Relaxed structures: Fm-3m Ag(111) on Fm-3m Cs2ZrCl6(111)

7 cells of Ag(111) on 1 of Cs2ZrCl6(111), with [3-1-2] along [10-1]; the film is strained by −4.5% and −4.5% in the plane and +3.7% along its normal. The learned potential PET-MAD placed the film on the substrate, for up to three pairs of terminations. DFT then relaxed up to 6 Å on each side of the interface, with the rest of the substrate held and the rest of the film rigid, and the same atoms of each slab alone.

The interface (35 Ag, 24 Cl, 8 Cs and 4 Zr atoms), relaxed in r2SCAN+rVV10:
71
Lattice="7.2954 0 0 -3.6477 6.318 0 0 0 48" pbc="T T F"
Cl 1.757 1.02 7.126
Cl 5.531 1.021 7.128
Cl 3.645 4.29 7.122
Cs 0.005 4.214 7.176
Zr -0.002 0.004 8.518
Cl -0.002 2.005 9.985
Cl -1.916 5.317 9.98
Cl 1.91 5.316 9.98
Cs 3.65 2.111 10.085
Cs 0 0 13.068
Cl 3.648 0.086 13.128
Cl 1.898 3.116 13.128
Cl 5.397 3.116 13.128
Zr 3.648 2.106 14.557
Cl 1.898 1.096 15.986
Cl 5.397 1.096 15.986
Cl 3.648 4.127 15.986
Cs 0 4.212 16.046
Cs 3.648 2.106 19.025
Cl 0 2.192 19.085
Cl -1.75 5.222 19.085
Cl 1.75 5.222 19.085
Zr 0 4.212 20.514
Cl -1.75 3.202 21.942
Cl 1.75 3.202 21.942
Cl 0 6.232 21.942
Cs 0 0 22.003
Cl 1.716 1.007 25.029
Cl 5.543 0.996 25.023
Cs -0.014 4.213 24.968
Cl 3.641 4.318 25.027
Zr 7.277 0.003 26.5
Cs 3.631 2.109 27.717
Cl -0.034 2.035 27.9
Cl -1.905 5.317 27.91
Cl 1.872 5.291 27.898
Ag -0.782 1.452 31.072
Ag -0.259 4.155 31.126
Ag 2.345 5.055 31.053
Ag -2.338 5.96 31.062
Ag 3.913 0.547 31.171
Ag 1.826 2.348 31.154
Ag 4.429 3.253 31.182
Ag 3.388 6.257 33.525
Ag 2.342 0.84 33.586
Ag 4.956 1.743 33.597
Ag 0.256 2.645 33.573
Ag 2.864 3.555 33.588
Ag -1.821 4.46 33.579
Ag 0.788 5.351 33.574
Ag 5.461 0.21 36.006
Ag 0.771 1.113 36.006
Ag 3.377 2.015 36.006
Ag -1.313 2.918 36.006
Ag 1.292 3.82 36.006
Ag 3.898 4.723 36.006
Ag -0.792 5.625 36.006
Ag 3.903 0.511 38.438
Ag -0.787 1.413 38.438
Ag 1.819 2.316 38.438
Ag 4.424 3.218 38.438
Ag -0.266 4.121 38.438
Ag 2.34 5.023 38.438
Ag -2.35 5.926 38.438
Ag 2.34 0.812 40.901
Ag 4.945 1.714 40.901
Ag 0.255 2.617 40.901
Ag 2.861 3.519 40.901
Ag -1.829 4.422 40.901
Ag 0.776 5.324 40.901
Ag 3.382 6.227 40.901

The slab of Fm-3m Cs2ZrCl6(111) alone (24 Cl, 8 Cs and 4 Zr atoms), relaxed in r2SCAN+rVV10:
36
Lattice="7.2954 0 0 -3.6477 6.318 0 0 0 34.56" pbc="T T F"
Cl 1.757 1.02 6.877
Cl 5.531 1.021 6.88
Cs 0.005 4.214 6.928
Cl 3.645 4.29 6.874
Zr -0.002 0.004 8.27
Cl -0.002 2.005 9.736
Cl -1.916 5.317 9.731
Cl 1.91 5.316 9.731
Cs 3.65 2.111 9.837
Cs 0 0 12.819
Cl 3.648 0.086 12.88
Cl 1.898 3.116 12.88
Cl 5.397 3.116 12.88
Zr 3.648 2.106 14.309
Cl 1.898 1.096 15.737
Cl 5.397 1.096 15.737
Cl 3.648 4.127 15.737
Cs 0 4.212 15.798
Cs 3.648 2.106 18.776
Cl 0 2.192 18.837
Cl -1.75 5.222 18.837
Cl 1.75 5.222 18.837
Zr 0 4.212 20.265
Cl -1.75 3.202 21.694
Cl 1.75 3.202 21.694
Cl 0 6.232 21.694
Cs 0 0 21.754
Cs 0.006 4.211 24.74
Cl 1.733 1.005 24.825
Cl 5.551 0.999 24.828
Cl 3.647 4.31 24.826
Zr 7.292 0 26.289
Cs 3.644 2.107 27.639
Cl -0.004 2.03 27.686
Cl -1.894 5.301 27.685
Cl 1.885 5.297 27.684

The strained slab of Fm-3m Ag(111) alone (35 Ag atoms), relaxed in r2SCAN+rVV10:
35
Lattice="7.2954 0 0 -3.6477 6.318 0 0 0 23.04" pbc="T T F"
Ag 3.897 0.541 6.625
Ag -0.793 1.444 6.625
Ag 1.813 2.346 6.625
Ag 4.418 3.249 6.625
Ag -0.272 4.151 6.625
Ag 2.334 5.054 6.625
Ag -2.356 5.957 6.625
Ag 2.334 0.844 9.088
Ag 4.939 1.746 9.088
Ag 0.249 2.649 9.088
Ag 2.855 3.551 9.088
Ag -1.835 4.454 9.088
Ag 0.77 5.356 9.088
Ag 3.376 6.259 9.088
Ag 5.458 0.244 11.52
Ag 0.768 1.147 11.52
Ag 3.374 2.049 11.52
Ag -1.316 2.952 11.52
Ag 1.289 3.854 11.52
Ag 3.895 4.757 11.52
Ag -0.795 5.659 11.52
Ag 3.9 0.545 13.952
Ag -0.79 1.447 13.952
Ag 1.816 2.35 13.952
Ag 4.421 3.252 13.952
Ag -0.269 4.155 13.952
Ag 2.337 5.057 13.952
Ag -2.353 5.96 13.952
Ag 2.337 0.846 16.415
Ag 4.942 1.748 16.415
Ag 0.252 2.651 16.415
Ag 2.858 3.553 16.415
Ag -1.832 4.456 16.415
Ag 0.773 5.358 16.415
Ag 3.379 6.261 16.415
